Relaxed structures: Cs2PbF6

Films of Cs2PbF6 were cut with (10-10) or (11-20) faces. Each has the bulk's composition, and bare surfaces. Indices refer to the conventional cell of the ordered crystal (P-3m1). The in-plane lattice was held at the bulk's, and all atoms relaxed.

Cs2PbF6 (P-3m1), relaxed in PBEsol:
{"group": "P-3m1", "cell": {"a": 6.4, "c": 5.016}, "sites": [["Cs", "2d", "1/3", "2/3", 0.2961], ["F", "6i", 0.1584, 0.3168, 0.7748], ["Pb", "1a", 0, 0, 0]]}

Cs2PbF6 (P-3m1), relaxed in r2SCAN+SOC:
{"group": "P-3m1", "cell": {"a": 6.426, "c": 5.001}, "sites": [["Cs", "2d", "1/3", "2/3", 0.2962], ["F", "6i", 0.1569, 0.3139, 0.7745], ["Pb", "1a", 0, 0, 0]]}

The (10-10) surface of Cs2PbF6 (P-3m1), 11.1 Å film, relaxed in HSE06:
18
Lattice="6.5011 0 0 0 5.1258 0 0 0 22.2376" pbc="T T F"
F 3.251 1.116 6.571
Cs 0 1.61 6.674
F 1.662 4.001 7.458
F 4.839 4.001 7.458
Pb 3.251 5.066 8.246
F 1.768 1.088 9.164
F 4.733 1.088 9.164
F 3.251 3.947 9.989
Cs 0 3.638 10.272
Cs 3.251 1.488 11.965
F 0 1.179 12.249
F 1.483 4.037 13.074
F 5.018 4.037 13.074
Pb 0 0.059 13.991
F 1.589 1.124 14.78
F 4.912 1.124 14.78
Cs 3.251 3.515 15.564
F 0 4.01 15.667

The (10-10) surface of Cs2PbF6 (P-3m1), 11.1 Å film, relaxed in PBEsol:
18
Lattice="6.4 0 0 0 5.016 0 0 0 22.2376" pbc="T T F"
F 3.2 1.156 6.606
Cs 0 1.549 6.738
F 1.589 3.92 7.487
F 4.811 3.92 7.487
Pb 3.2 4.978 8.291
F 1.699 1.109 9.224
F 4.701 1.109 9.224
F 3.2 3.849 10.047
Cs 0 3.574 10.271
Cs 3.2 1.442 11.966
F 0 1.167 12.19
F 1.501 3.907 13.014
F 4.899 3.907 13.014
Pb 0 0.038 13.947
F 1.611 1.096 14.751
F 4.789 1.096 14.751
Cs 3.2 3.467 15.5
F 0 3.86 15.631

The (10-10) surface of Cs2PbF6 (P-3m1), 11.1 Å film, relaxed in r2SCAN:
18
Lattice="6.429 0 0 0 5.0002 0 0 0 22.2376" pbc="T T F"
F 3.214 1.158 6.602
Cs 0 1.534 6.681
F 1.617 3.904 7.474
F 4.812 3.904 7.474
Pb 3.214 4.966 8.28
F 1.717 1.11 9.203
F 4.712 1.11 9.203
F 3.214 3.838 10.028
Cs 0 3.549 10.256
Cs 3.214 1.451 11.981
F 0 1.163 12.209
F 1.497 3.89 13.034
F 4.932 3.89 13.034
Pb 0 0.034 13.957
F 1.598 1.096 14.764
F 4.831 1.096 14.764
Cs 3.214 3.466 15.557
F 0 3.842 15.636

The (10-10) surface of Cs2PbF6 (P-3m1), 11.1 Å film, relaxed in r2SCAN+SOC:
18
Lattice="6.4254 0 0 0 5.0006 0 0 0 22.2376" pbc="T T F"
F 3.213 1.134 6.599
Cs 0 1.514 6.681
F 1.617 3.885 7.479
F 4.808 3.885 7.479
Pb 3.213 4.95 8.281
F 1.717 1.096 9.201
F 4.708 1.096 9.201
F 3.213 3.828 10.032
Cs 0 3.545 10.258
Cs 3.213 1.455 11.98
F 0 1.173 12.206
F 1.496 3.904 13.037
F 4.93 3.904 13.037
Pb 0 0.05 13.957
F 1.596 1.116 14.758
F 4.83 1.116 14.758
Cs 3.213 3.487 15.556
F 0 3.867 15.639

The (11-20) surface of Cs2PbF6 (P-3m1), 12.8 Å film, relaxed in HSE06:
36
Lattice="5.1258 0 0 0 11.2602 0 0 0 25.6415" pbc="T T F"
F 3.945 4.693 6.681
F 1.18 6.567 6.681
Cs 3.453 2.182 8.042
Pb 0 5.63 8.041
Cs 1.672 9.079 8.042
F 1.035 3.824 8.222
F 4.09 7.436 8.222
F 1.129 0.819 9.487
F 3.997 10.441 9.487
F 3.972 4.834 9.601
F 1.154 6.427 9.601
Pb 0 0 11.016
F 4.014 1.746 11.049
F 1.112 9.514 11.049
Cs 1.492 3.829 11.296
Cs 3.634 7.431 11.296
F 1.134 0.865 12.515
F 3.992 10.395 12.515
F 3.992 4.765 13.126
F 1.134 6.495 13.126
Cs 3.634 1.801 14.345
Cs 1.492 9.459 14.345
F 1.112 3.884 14.593
Pb 0 5.63 14.626
F 4.014 7.376 14.593
F 1.154 0.796 16.04
F 3.972 10.464 16.04
F 3.997 4.811 16.155
F 1.129 6.449 16.155
F 4.09 1.806 17.42
F 1.035 9.454 17.42
Pb 0 0 17.601
Cs 1.672 3.448 17.599
Cs 3.453 7.812 17.599
F 1.18 0.937 18.96
F 3.945 10.323 18.96

The (11-20) surface of Cs2PbF6 (P-3m1), 12.8 Å film, relaxed in PBEsol:
36
Lattice="5.016 0 0 0 11.0852 0 0 0 25.6415" pbc="T T F"
F 3.828 4.587 6.707
F 1.188 6.499 6.707
Cs 3.434 2.123 8.128
Pb 0 5.543 8.073
Cs 1.582 8.962 8.128
F 1.039 3.716 8.266
F 3.977 7.369 8.266
F 1.126 0.834 9.524
F 3.89 10.252 9.524
F 3.865 4.731 9.656
F 1.151 6.354 9.656
Pb 0 0 11.075
F 3.898 1.765 11.105
F 1.118 9.32 11.105
Cs 1.445 3.766 11.296
Cs 3.571 7.32 11.296
F 1.138 0.875 12.59
F 3.878 10.21 12.59
F 3.878 4.668 13.051
F 1.138 6.418 13.051
Cs 3.571 1.777 14.345
Cs 1.445 9.308 14.345
F 1.118 3.778 14.537
F 3.898 7.307 14.537
Pb 0 5.543 14.566
F 1.151 0.811 15.985
F 3.865 10.274 15.985
F 3.89 4.709 16.117
F 1.126 6.376 16.117
F 3.977 1.826 17.376
F 1.039 9.259 17.376
Cs 1.582 3.42 17.514
Cs 3.434 7.666 17.514
Pb 0 0 17.569
F 1.188 0.956 18.934
F 3.828 10.129 18.934

The (11-20) surface of Cs2PbF6 (P-3m1), 12.8 Å film, relaxed in r2SCAN:
36
Lattice="5.0002 0 0 0 11.1353 0 0 0 25.6415" pbc="T T F"
F 3.806 4.625 6.686
F 1.194 6.51 6.686
Pb 0 5.568 8.045
Cs 3.435 2.107 8.081
Cs 1.565 9.029 8.081
F 1.041 3.749 8.226
F 3.96 7.386 8.226
F 1.119 0.839 9.535
F 3.881 10.296 9.535
F 3.856 4.752 9.621
F 1.144 6.383 9.621
Pb 0 0 11.079
F 3.877 1.752 11.101
F 1.123 9.383 11.101
Cs 1.45 3.773 11.283
Cs 3.55 7.363 11.283
F 1.137 0.872 12.585
F 3.863 10.264 12.585
F 3.863 4.696 13.056
F 1.137 6.439 13.056
Cs 3.55 1.795 14.358
Cs 1.45 9.34 14.358
F 1.123 3.816 14.541
F 3.877 7.32 14.541
Pb 0 5.568 14.562
F 1.144 0.815 16.021
F 3.856 10.32 16.021
F 3.881 4.728 16.107
F 1.119 6.407 16.107
F 3.96 1.819 17.415
F 1.041 9.317 17.415
Pb 0 0 17.596
Cs 1.565 3.461 17.561
Cs 3.435 7.674 17.561
F 1.194 0.943 18.955
F 3.806 10.193 18.955

The (11-20) surface of Cs2PbF6 (P-3m1), 12.8 Å film, relaxed in r2SCAN+SOC:
36
Lattice="5.0006 0 0 0 11.129 0 0 0 25.6415" pbc="T T F"
F 3.807 4.624 6.689
F 1.193 6.505 6.689
Pb 0 5.565 8.046
Cs 3.436 2.105 8.083
Cs 1.565 9.024 8.083
F 1.04 3.747 8.228
F 3.96 7.382 8.228
F 1.119 0.839 9.536
F 3.882 10.29 9.536
F 3.857 4.749 9.621
F 1.144 6.38 9.621
Pb 0 0 11.08
F 3.878 1.751 11.102
F 1.122 9.378 11.102
Cs 1.45 3.771 11.283
Cs 3.551 7.358 11.283
F 1.137 0.871 12.585
F 3.864 10.258 12.585
F 3.864 4.693 13.057
F 1.137 6.436 13.057
Cs 3.551 1.794 14.358
Cs 1.45 9.335 14.358
F 1.122 3.814 14.54
F 3.878 7.315 14.54
Pb 0 5.565 14.562
F 1.144 0.815 16.02
F 3.857 10.314 16.02
F 3.882 4.726 16.105
F 1.119 6.403 16.105
F 3.96 1.817 17.414
F 1.04 9.312 17.414
Pb 0 0 17.595
Cs 1.565 3.459 17.559
Cs 3.436 7.67 17.559
F 1.193 0.941 18.953
F 3.807 10.188 18.953
